Relaxed point defects in Ba3Ho2O6 (I4/mmm)

Each is one defect in a periodic cell, named by the atoms that it adds and removes. Nearby atoms may have rearranged, and its site needn't be the most stable one. Unless it was free, the lattice is the bulk crystal's, which may come from another functional.

Ge in place of one Ho atom (Ba15GeHo9O30, charge +1), loosely relaxed in r2SCAN:
55
Lattice="8.7069 -4.3534 0 -4.3534 -8.7069 0 -2.1767 -2.1767 -10.7203" pbc="T T T"
Ba -2.172 -10.888 -10.698
Ba 2.203 -10.866 -10.685
Ba 2.194 -6.551 -10.684
Ba 6.514 -6.55 -10.698
Ba -2.193 -6.519 -10.685
O 2.183 -13.066 -8.98
O -4.359 -10.892 -8.989
O 0.013 -10.882 -8.954
O -2.178 -8.709 -8.961
O 2.175 -8.701 -8.963
O 4.363 -6.524 -8.996
O -2.169 -4.36 -8.997
O 4.353 -10.892 -8.939
O -0.003 -6.531 -8.946
O 2.185 -4.362 -8.938
Ho 4.363 -8.7 -8.574
Ho 0.016 -13.06 -8.547
Ho -4.357 -8.726 -8.548
Ho -0.004 -8.706 -8.535
Ho 0.003 -4.353 -8.549
Ba -2.185 -10.883 -6.773
Ba 2.181 -10.897 -6.778
Ba -2.169 -6.517 -6.777
Ba 2.197 -6.534 -6.774
Ba 6.533 -6.532 -6.756
O -4.381 -8.771 -6.457
O 4.396 -8.651 -6.48
O 4.415 -4.4 -6.457
O -0.054 -4.311 -6.459
O 0.003 -8.712 -6.442
O -2.201 -10.915 -4.206
O 2.198 -10.907 -4.209
O -2.21 -6.492 -4.211
O 2.211 -6.509 -4.207
O 6.528 -6.541 -4.116
Ba -4.371 -8.734 -3.881
Ba 0.003 -8.714 -3.872
Ba 4.38 -8.682 -3.889
Ba 4.383 -4.383 -3.881
Ba -0.025 -4.334 -3.883
Ge 6.533 -6.535 -2.291
Ho 2.184 -10.92 -2.144
Ho -2.178 -6.497 -2.146
Ho 2.213 -6.53 -2.143
Ho 2.147 -2.185 -2.141
O 6.538 -4.614 -1.962
O -2.178 -4.1 -1.951
O -0.259 -2.187 -1.954
O 4.621 -6.528 -1.942
O -0.017 -10.915 -1.81
O -2.2 -8.69 -1.83
O 2.21 -8.731 -1.814
O 0.025 -6.507 -1.819
O 4.357 -10.882 -1.723
O 2.179 -4.358 -1.714

Ge in place of one Ho atom (Ba15GeHo9O30, charge -1), loosely relaxed in r2SCAN:
55
Lattice="8.7069 -4.3534 0 -4.3534 -8.7069 0 -2.1767 -2.1767 -10.7203" pbc="T T T"
Ba -2.213 -10.855 -10.701
Ba 2.205 -10.876 -10.717
O 2.176 -13.077 -9.182
O -0.005 -6.503 -9.118
O -4.391 -10.928 -9.039
O 4.338 -6.518 -9.047
O -2.192 -4.381 -9.019
O -2.237 -8.708 -8.876
O 2.152 -8.714 -8.95
O 4.313 -10.916 -8.762
O 0.002 -10.879 -8.714
Ho -0.035 -8.661 -8.61
Ho 4.352 -8.695 -8.621
Ho -0.018 -4.363 -8.557
O 2.199 -4.343 -8.564
Ho 0.062 -13.094 -8.513
Ho -4.431 -8.772 -8.534
Ba -2.194 -10.863 -6.837
Ba 2.155 -10.883 -6.803
Ba 2.168 -6.597 -6.835
Ba -2.18 -6.504 -6.847
Ba 6.518 -6.616 -6.659
O 4.392 -8.525 -6.509
O -0.015 -8.43 -6.546
O -0.25 -4.332 -6.462
O -4.533 -8.955 -6.431
O 4.761 -4.507 -6.445
O -1.774 -10.925 -4.317
O 2.061 -10.478 -4.275
O 2.061 -6.635 -4.27
O -2.119 -6.538 -4.295
Ba -0.03 -8.656 -4.024
Ba 4.36 -8.679 -3.909
O 6.505 -6.644 -3.856
Ba 4.454 -4.468 -3.875
Ba -4.526 -8.909 -3.759
Ba -0.136 -4.339 -3.839
Ho 2.144 -10.777 -2.19
Ho -2.227 -6.582 -2.215
Ho 2.134 -6.542 -2.183
Ho 2.303 -2.22 -2.23
O 6.467 -4.228 -2.137
O 0.152 -2.271 -2.072
O 4.367 -6.606 -2.045
O -2.256 -4.362 -1.972
O 4.319 -10.879 -1.861
Ge 6.362 -6.717 -1.943
O -2.18 -8.741 -1.832
O 2.253 -4.4 -1.804
O -0.046 -6.501 -1.721
O 0.041 -10.861 -1.482
O 2.186 -8.639 -1.524
Ba 8.611 -4.463 -0.108
Ba 4.445 -4.446 -0.094
Ba -0.051 -4.269 -0.088

Ge in place of one Ho atom (Ba15GeHo9O30, atomic moments summing to 0.7 μB), loosely relaxed in r2SCAN:
55
Lattice="8.7069 -4.3534 0 -4.3534 -8.7069 0 -2.1767 -2.1767 -10.7203" pbc="T T T"
Ba -2.171 -10.889 -10.715
O 2.199 -13.045 -9.108
O -4.359 -10.903 -9.098
O -2.205 -8.701 -8.952
O 4.353 -6.506 -9.05
O -2.174 -4.371 -9.037
O 0.022 -10.886 -8.934
O 2.172 -8.701 -8.926
O -0.006 -6.514 -8.906
O 4.346 -10.895 -8.734
O 2.196 -4.357 -8.722
Ho -0.024 -8.7 -8.574
Ho 4.375 -8.677 -8.583
Ho 0.055 -13.071 -8.545
Ho -4.383 -8.76 -8.535
Ho -0.011 -4.329 -8.536
Ba -2.188 -10.857 -6.79
Ba 2.131 -10.86 -6.814
Ba 2.214 -6.565 -6.823
Ba -2.144 -6.502 -6.835
Ba 6.531 -6.55 -6.64
O -0.039 -8.744 -6.492
O 4.399 -8.476 -6.483
O 4.631 -4.433 -6.463
O -0.227 -4.246 -6.455
O -4.398 -9 -6.446
O -2.123 -6.527 -4.27
O 2.08 -6.538 -4.251
O -1.995 -10.991 -4.24
O 2.073 -10.76 -4.247
O 6.519 -6.578 -3.962
Ba 0.001 -8.715 -3.939
Ba 4.395 -8.634 -3.867
Ba 4.418 -4.395 -3.887
Ba -0.084 -4.331 -3.872
Ba -4.41 -8.802 -3.842
Ho 2.178 -10.878 -2.174
Ho -2.185 -6.545 -2.195
Ho 2.167 -6.525 -2.174
Ho 2.188 -2.217 -2.172
Ge 6.518 -6.538 -2.091
O 4.458 -6.52 -1.996
O 6.53 -4.461 -2.046
O -2.19 -4.26 -1.961
O -0.096 -2.201 -2.033
O -2.196 -8.732 -1.882
O 4.349 -10.888 -1.826
O 0.007 -10.918 -1.662
O 2.222 -8.699 -1.736
O -0.008 -6.528 -1.745
O 2.165 -4.375 -1.666
Ba 4.407 -8.672 -0.008
Ba 4.401 -4.406 -0.007
Ba 8.668 -4.399 -0.023
Ba -0.061 -4.317 -0.009

Ge in place of one Ho atom (Ba15GeHo9O30, charge +1), relaxed in HSE06:
55
Lattice="8.7069 -4.3534 0 -4.3534 -8.7069 0 -2.1767 -2.1767 -10.7203" pbc="T T T"
Ba -2.17 -10.888 -10.69
Ba 2.202 -10.866 -10.678
Ba -2.193 -6.518 -10.677
Ba 2.195 -6.55 -10.678
Ba 6.515 -6.55 -10.692
O 2.184 -13.067 -8.974
O -4.354 -10.894 -8.99
O -2.178 -8.708 -8.951
O 2.176 -8.7 -8.958
O 4.362 -6.523 -8.997
O -2.17 -4.361 -8.998
O 0.013 -10.884 -8.943
O 4.35 -10.892 -8.925
O 0 -6.532 -8.931
O 2.184 -4.362 -8.922
Ho 4.363 -8.698 -8.567
Ho 0.017 -13.062 -8.536
Ho -4.358 -8.729 -8.539
Ho -0.003 -8.707 -8.523
Ho 0 -4.353 -8.538
Ba -2.19 -10.884 -6.779
Ba 2.182 -10.898 -6.784
Ba -2.173 -6.515 -6.783
Ba 2.198 -6.534 -6.781
Ba 6.531 -6.533 -6.752
O -4.39 -8.786 -6.455
O 4.398 -8.64 -6.48
O 4.424 -4.407 -6.453
O -0.072 -4.307 -6.456
O 0.006 -8.711 -6.439
O -2.204 -10.918 -4.218
O 2.209 -10.907 -4.22
O -2.211 -6.494 -4.221
O 2.212 -6.506 -4.217
O 6.528 -6.545 -4.115
Ba -4.382 -8.746 -3.882
Ba 0.006 -8.712 -3.879
Ba 4.393 -8.674 -3.889
Ba 4.395 -4.392 -3.879
Ba -0.037 -4.322 -3.881
Ge 6.534 -6.534 -2.301
Ho 2.191 -10.911 -2.164
Ho -2.182 -6.506 -2.165
Ho 2.204 -6.524 -2.162
Ho 2.155 -2.189 -2.163
O 6.54 -4.622 -1.956
O 4.629 -6.528 -1.935
O -2.179 -4.09 -1.939
O -0.268 -2.186 -1.944
O -0.009 -10.913 -1.821
O -2.199 -8.696 -1.843
O 2.211 -8.722 -1.823
O 0.017 -6.506 -1.826
O 4.358 -10.881 -1.724
O 2.179 -4.356 -1.715

Ge in place of one Ho atom (Ba15GeHo9O30, atomic moments summing to 0.7 μB), relaxed in HSE06:
55
Lattice="8.7069 -4.3534 0 -4.3534 -8.7069 0 -2.1767 -2.1767 -10.7203" pbc="T T T"
Ba -2.174 -10.885 -10.712
O 2.201 -13.05 -9.101
O -4.354 -10.905 -9.09
O 4.354 -6.505 -9.05
O -2.174 -4.37 -9.032
O 0.017 -10.885 -8.926
O -2.203 -8.698 -8.942
O 2.17 -8.701 -8.923
O -0.001 -6.516 -8.897
O 4.343 -10.895 -8.742
O 2.197 -4.353 -8.711
Ho -0.023 -8.7 -8.56
Ho 4.372 -8.677 -8.583
Ho 0.057 -13.07 -8.537
Ho -4.382 -8.761 -8.532
Ho -0.011 -4.331 -8.53
Ba -2.189 -10.859 -6.79
Ba 2.136 -10.864 -6.814
Ba 2.214 -6.562 -6.824
Ba -2.15 -6.499 -6.834
Ba 6.529 -6.554 -6.649
O -0.033 -8.738 -6.484
O 4.406 -8.479 -6.486
O 4.639 -4.44 -6.462
O -0.228 -4.244 -6.455
O -4.408 -8.994 -6.448
O -2.14 -6.527 -4.275
O 2.08 -6.528 -4.254
O -2.001 -10.995 -4.244
O 2.084 -10.765 -4.25
O 6.518 -6.579 -3.972
Ba 0.002 -8.715 -3.936
Ba 4.408 -8.628 -3.863
Ba 4.429 -4.398 -3.883
Ba -0.099 -4.326 -3.869
Ba -4.418 -8.812 -3.839
Ho 2.179 -10.875 -2.184
Ho -2.19 -6.546 -2.208
Ho 2.163 -6.521 -2.185
Ho 2.195 -2.22 -2.182
Ge 6.519 -6.539 -2.114
O 4.463 -6.518 -1.994
O 6.534 -4.468 -2.046
O -2.195 -4.255 -1.951
O -0.098 -2.201 -2.033
O -2.195 -8.735 -1.887
O 4.347 -10.891 -1.825
O -0.014 -6.527 -1.75
O 0.013 -10.917 -1.663
O 2.215 -8.694 -1.749
O 2.167 -4.373 -1.667
Ba 4.399 -8.675 -0.004
Ba 4.401 -4.408 -0.006
Ba 8.673 -4.401 -0.02
Ba -0.054 -4.317 -0.007

Ge in place of one Ho atom (Ba15GeHo9O30, charge -1), loosely relaxed in HSE06:
55
Lattice="8.7069 -4.3534 0 -4.3534 -8.7069 0 -2.1767 -2.1767 -10.7203" pbc="T T T"
Ba 2.188 -10.892 -10.694
Ba -2.213 -10.847 -10.713
O 2.174 -13.078 -9.157
O -0.001 -6.498 -9.092
O -4.38 -10.923 -9.05
O 4.343 -6.523 -9.046
O -2.19 -4.375 -9.022
O -2.229 -8.71 -8.873
O 2.154 -8.713 -8.936
O 4.312 -10.915 -8.763
O 0.008 -10.883 -8.707
Ho -0.034 -8.661 -8.604
Ho 4.352 -8.7 -8.618
Ho -0.015 -4.351 -8.551
Ho 0.06 -13.1 -8.504
Ho -4.424 -8.774 -8.529
O 2.199 -4.342 -8.549
Ba -2.199 -10.866 -6.837
Ba 2.154 -10.893 -6.796
Ba 2.169 -6.601 -6.833
Ba -2.174 -6.497 -6.842
Ba 6.517 -6.613 -6.68
O -0.021 -8.43 -6.55
O 4.413 -8.527 -6.518
O -0.259 -4.294 -6.467
O -4.546 -8.972 -6.441
O 4.761 -4.532 -6.45
O -1.75 -10.935 -4.321
O 2.046 -10.449 -4.28
O 2.05 -6.642 -4.278
O -2.14 -6.527 -4.301
Ba -0.035 -8.651 -4.048
Ba 4.355 -8.684 -3.912
Ba 4.464 -4.484 -3.874
O 6.501 -6.655 -3.843
Ba -0.15 -4.321 -3.834
Ba -4.547 -8.951 -3.738
Ho 2.143 -10.754 -2.203
Ho -2.235 -6.592 -2.232
Ho 2.12 -6.538 -2.202
Ho 2.334 -2.224 -2.245
O 4.351 -6.622 -2.052
O 6.465 -4.193 -2.142
O 0.196 -2.283 -2.061
O -2.274 -4.375 -1.967
O 4.315 -10.875 -1.853
O -2.171 -8.744 -1.853
Ge 6.327 -6.747 -1.936
O 2.285 -4.404 -1.803
O -0.054 -6.481 -1.745
O 0.056 -10.851 -1.476
O 2.183 -8.624 -1.525
Ba 8.611 -4.461 -0.105
Ba 4.455 -4.435 -0.087
Ba -0.037 -4.258 -0.081
